Relaxed surfaces of HgNi5O6 (R-3m)

Miller indices refer to the conventional cell with roughly a = 3.0 Å, c = 46.8 Å. A slab's termination, or an adsorbate's site, needn't be the most stable one. Unless it was free, the lattice is the bulk crystal's, which may come from another functional.

A (1 0 -1 10) slab (10 Hg, 50 Ni and 60 O atoms), relaxed in r2SCAN+U with the first 40 atoms held:
120
Lattice="3.0178 0 0 0 35.7198 0 0 0 25.2178" pbc="T T F"
Ni 0 8.011 10.693
Ni 0 25.87 10.693
O 1.509 9.467 10.877
O 1.509 27.327 10.877
Ni 0 10.943 11.05
Ni 0 28.803 11.05
O 1.509 12.276 11.303
O 1.509 30.136 11.303
O 0 17.044 11.633
O 0 34.904 11.633
Ni 1.509 0.517 11.886
Ni 1.509 18.377 11.886
O 0 1.993 12.059
O 0 19.853 12.059
Ni 1.509 3.45 12.243
Ni 1.509 21.31 12.243
O 0 4.909 12.426
O 0 22.769 12.426
Ni 1.509 6.368 12.609
Hg 0 15.298 12.609
Ni 1.509 24.227 12.609
Hg 0 33.157 12.609
O 0 7.826 12.792
O 0 25.686 12.792
Ni 1.509 9.285 12.974
Ni 1.509 27.145 12.974
O 0 10.742 13.158
O 0 28.602 13.158
Ni 1.509 12.218 13.332
Ni 1.509 30.078 13.332
O 0 13.551 13.585
O 0 31.411 13.585
O 1.509 0.459 13.914
O 1.509 18.319 13.914
Ni 0 1.792 14.168
Ni 0 19.652 14.168
O 1.509 3.268 14.341
O 1.509 21.128 14.341
Ni 0 4.725 14.525
Ni 0 22.584 14.525
O 0 14.566 7.006
O 0 32.426 7.005
Ni 1.509 15.836 7.377
Ni 1.509 33.696 7.377
O 0 17.353 7.565
O 0 35.213 7.565
Ni 1.509 0.924 7.769
Hg 0 12.732 7.8
Ni 1.509 18.784 7.769
Hg 0 30.592 7.8
O 0 2.406 7.932
O 0 20.266 7.932
Ni 1.509 3.837 8.134
Ni 1.509 21.697 8.134
O 0 5.304 8.292
O 0 23.164 8.292
Ni 1.509 6.726 8.491
Ni 1.509 24.586 8.491
O 0 8.179 8.639
O 0 26.038 8.639
Ni 1.509 9.603 8.798
O 0 10.956 8.812
Ni 1.509 27.463 8.798
O 0 28.816 8.812
O 1.509 15.762 9.365
O 1.509 33.622 9.364
Ni 0 17.097 9.614
Ni 0 34.957 9.613
O 1.509 0.733 9.809
O 1.509 18.592 9.809
Ni 0 2.181 9.98
Ni 0 20.041 9.98
O 1.509 3.649 10.178
O 1.509 21.509 10.178
Ni 0 5.099 10.348
Hg 1.509 13.984 10.268
Ni 0 22.959 10.348
Hg 1.509 31.844 10.267
O 1.509 6.561 10.538
O 1.509 24.421 10.538
O 1.509 6.174 14.68
O 1.509 24.034 14.68
Ni 0 7.636 14.869
Ni 0 25.496 14.869
O 1.509 9.086 15.04
Hg 1.509 16.611 14.95
O 1.509 26.946 15.04
Hg 1.509 34.471 14.95
Ni 0 10.554 15.237
Ni 0 28.414 15.237
O 1.509 12.003 15.409
O 1.509 29.862 15.409
Ni 0 13.498 15.604
Ni 0 31.358 15.604
O 1.509 14.833 15.853
O 1.509 32.693 15.853
O 0 1.779 16.406
Ni 1.509 3.132 16.419
O 0 19.639 16.406
Ni 1.509 20.992 16.419
O 0 4.557 16.579
O 0 22.416 16.579
Ni 1.509 6.009 16.727
Ni 1.509 23.869 16.727
O 0 7.431 16.926
O 0 25.291 16.926
Ni 1.509 8.898 17.083
Ni 1.509 26.758 17.083
O 0 10.329 17.286
O 0 28.189 17.286
Hg 0 0.003 17.417
Ni 1.509 11.811 17.449
Hg 0 17.863 17.418
Ni 1.509 29.671 17.448
O 0 13.242 17.653
O 0 31.102 17.653
Ni 1.509 14.759 17.841
Ni 1.509 32.619 17.841
O 0 16.029 18.212
O 0 33.889 18.212

A (1 0 -1 13) slab (10 Hg, 50 Ni and 60 O atoms, net moment 0.7 μB), relaxed in r2SCAN+U with the first 26 atoms held:
120
Lattice="3.0178 0 0 0 38.5404 0 0 0 24.7126" pbc="T T F"
Hg 1.509 16.198 11.299
Hg 0 35.469 11.299
O 1.509 0.083 12.238
O 0 19.353 12.238
Ni 0 1.436 12.331
O 1.509 2.923 12.328
Ni 0 4.391 12.339
O 1.509 5.861 12.347
Ni 1.509 20.706 12.331
O 0 22.193 12.328
Ni 1.509 23.661 12.339
O 0 25.131 12.347
Ni 0 7.331 12.356
O 1.509 8.801 12.365
Ni 0 10.272 12.374
O 1.509 11.74 12.384
Ni 0 13.226 12.381
Ni 1.509 26.601 12.356
O 0 28.072 12.365
Ni 1.509 29.542 12.374
O 0 31.01 12.384
Ni 1.509 32.496 12.381
O 1.509 14.58 12.475
O 0 33.85 12.475
Hg 0 17.734 13.414
Hg 1.509 37.004 13.414
Hg 1.509 12.976 6.553
O 0 16.394 7.939
O 1.509 35.638 7.938
O 1.509 11.266 8.138
Ni 0 1.348 8.198
O 1.509 2.839 8.182
Ni 0 4.268 8.216
O 1.509 5.752 8.196
Ni 0 7.157 8.246
O 1.509 8.648 8.228
Ni 0 10.03 8.232
Ni 1.509 17.678 8.163
O 0 19.204 8.165
Ni 1.509 20.639 8.199
O 0 22.142 8.181
Ni 1.509 23.563 8.214
O 0 25.071 8.191
Ni 1.509 26.462 8.245
O 0 27.998 8.227
Ni 1.509 29.353 8.243
O 0 30.541 8.214
Ni 0 36.919 8.161
O 1.509 38.444 8.164
Hg 0 14.672 8.981
Hg 1.509 33.908 8.962
O 1.509 17.836 10.149
O 0 37.099 10.146
O 0 1.408 10.241
Ni 1.509 11.718 10.167
O 0 13.07 10.241
Ni 0 19.181 10.234
O 1.509 20.694 10.241
Ni 0 30.99 10.174
O 1.509 32.332 10.242
Ni 1.509 38.443 10.232
Ni 1.509 2.86 10.252
O 0 4.346 10.26
Ni 1.509 5.796 10.27
O 0 7.272 10.283
Ni 1.509 8.746 10.296
O 0 10.207 10.29
Ni 0 22.142 10.252
O 1.509 23.635 10.255
Ni 0 25.08 10.269
O 1.509 26.556 10.273
Ni 0 28.03 10.303
O 1.509 29.462 10.31
O 0 4.455 14.423
Ni 1.509 5.917 14.416
O 0 7.391 14.43
Ni 1.509 8.866 14.442
O 1.509 23.741 14.403
Ni 0 25.173 14.41
O 1.509 26.647 14.439
Ni 0 28.123 14.443
O 0 1.592 14.472
Ni 1.509 2.945 14.545
O 0 10.316 14.452
Ni 1.509 11.802 14.461
O 0 13.255 14.472
Ni 1.509 14.76 14.481
O 1.509 20.871 14.47
Ni 0 22.213 14.539
O 1.509 29.568 14.457
Ni 0 31.061 14.461
O 1.509 32.509 14.472
Ni 0 34.022 14.479
O 0 16.104 14.566
O 1.509 35.367 14.563
Hg 0 38.531 15.732
Hg 1.509 19.294 15.751
Ni 0 4.633 16.481
O 1.509 6.014 16.485
Ni 0 7.505 16.467
O 1.509 8.91 16.516
Ni 0 10.394 16.496
O 1.509 11.823 16.531
Ni 0 13.315 16.514
O 1.509 14.759 16.548
O 0 22.662 16.499
Ni 1.509 23.85 16.47
O 0 25.204 16.485
Ni 1.509 26.741 16.468
O 0 28.132 16.522
Ni 1.509 29.64 16.498
O 0 31.061 16.532
Ni 1.509 32.564 16.514
O 0 33.999 16.547
Ni 1.509 35.525 16.55
O 1.509 3.397 16.575
Ni 0 16.284 16.552
O 1.509 17.565 16.774
O 0 36.809 16.773
Hg 1.509 1.686 18.16

A (1 0 -1 16) slab (12 Hg, 60 Ni and 72 O atoms), relaxed in r2SCAN+U with the first 48 atoms held:
144
Lattice="3.0178 0 0 0 41.8267 0 0 0 25.1118" pbc="T T F"
Ni 1.509 0.636 11.01
O 0 1.992 10.967
Ni 1.509 21.55 11.01
O 0 22.906 10.967
O 0 20.071 11.164
O 0 40.984 11.164
Ni 1.509 18.61 11.302
Ni 1.509 39.523 11.302
O 0 17.146 11.442
O 0 38.059 11.442
Hg 1.509 5.226 11.582
Ni 1.509 15.682 11.582
Hg 1.509 26.139 11.582
Ni 1.509 36.596 11.582
O 0 14.219 11.722
O 0 35.132 11.722
Ni 1.509 12.755 11.862
Ni 1.509 33.668 11.862
O 0 11.293 12
O 0 32.207 12
O 0 8.459 12.197
Ni 1.509 9.815 12.153
O 0 29.372 12.197
Ni 1.509 30.728 12.153
O 1.509 3.734 12.915
O 1.509 24.647 12.915
Ni 0 2.378 12.959
Ni 0 23.291 12.959
O 1.509 0.9 13.112
O 1.509 21.813 13.112
Ni 0 20.351 13.25
Ni 0 41.265 13.25
O 1.509 18.888 13.39
O 1.509 39.801 13.39
Hg 0 6.967 13.53
Ni 0 17.424 13.53
Hg 0 27.881 13.53
Ni 0 38.337 13.53
O 1.509 15.961 13.67
O 1.509 36.874 13.67
Ni 0 14.497 13.81
Ni 0 35.41 13.81
O 1.509 13.035 13.948
O 1.509 33.949 13.948
O 1.509 10.201 14.145
Ni 0 11.557 14.101
O 1.509 31.114 14.145
Ni 0 32.47 14.101
Hg 1.509 0.331 6.698
Hg 1.509 21.244 6.698
O 0 19.331 7.046
O 0 40.244 7.046
Ni 1.509 18.021 7.213
Ni 1.509 38.934 7.213
O 0 16.604 7.338
O 0 37.517 7.338
Ni 1.509 15.134 7.496
Ni 1.509 36.048 7.496
O 0 13.705 7.602
O 0 34.619 7.602
Ni 1.509 12.233 7.766
Ni 1.509 33.146 7.766
O 0 10.79 7.879
O 0 31.704 7.879
Ni 1.509 9.305 8.048
Ni 1.509 30.218 8.048
O 0 7.853 8.17
O 0 28.766 8.17
O 0 5.011 8.273
Ni 1.509 6.321 8.336
O 0 25.925 8.273
Ni 1.509 27.234 8.336
O 1.509 0.187 9.018
O 1.509 21.1 9.018
Ni 0 19.818 9.067
Ni 0 40.731 9.067
O 1.509 18.339 9.251
O 1.509 39.253 9.251
Ni 0 16.869 9.386
Ni 0 37.783 9.386
Hg 0 3.394 9.483
O 1.509 15.416 9.522
Hg 0 24.307 9.484
O 1.509 36.33 9.522
Ni 0 13.948 9.657
Ni 0 34.862 9.657
O 1.509 12.499 9.796
O 1.509 33.412 9.796
Ni 0 11.025 9.931
Ni 0 31.938 9.931
O 1.509 9.574 10.075
O 1.509 30.487 10.075
Ni 0 8.079 10.221
Ni 0 28.992 10.221
O 1.509 6.737 10.279
O 1.509 27.651 10.278
O 0 5.456 14.833
O 0 26.369 14.833
Ni 1.509 4.115 14.891
Ni 1.509 25.028 14.891
O 0 2.619 15.037
O 0 23.533 15.037
Ni 1.509 1.168 15.181
Ni 1.509 22.081 15.181
O 0 20.607 15.316
O 0 41.521 15.316
Ni 1.509 19.158 15.455
Ni 1.509 40.071 15.455
Hg 1.509 8.799 15.628
O 0 17.69 15.59
Hg 1.509 29.713 15.628
O 0 38.604 15.59
Ni 1.509 16.237 15.726
Ni 1.509 37.151 15.726
O 0 14.767 15.861
O 0 35.68 15.861
Ni 1.509 13.289 16.045
Ni 1.509 34.202 16.045
O 0 12.006 16.094
O 0 32.92 16.094
Ni 0 5.872 16.776
O 1.509 7.182 16.839
Ni 0 26.786 16.776
O 1.509 28.095 16.839
O 1.509 4.34 16.942
O 1.509 25.254 16.942
Ni 0 2.888 17.064
Ni 0 23.802 17.064
O 1.509 1.403 17.232
O 1.509 22.316 17.232
Ni 0 20.874 17.346
Ni 0 41.787 17.346
O 1.509 19.401 17.51
O 1.509 40.314 17.51
Ni 0 17.972 17.616
Ni 0 38.885 17.616
O 1.509 16.503 17.774
O 1.509 37.416 17.774
Ni 0 15.086 17.899
Ni 0 35.999 17.899
O 1.509 13.776 18.066
O 1.509 34.689 18.066
Hg 0 11.862 18.414
Hg 0 32.776 18.414
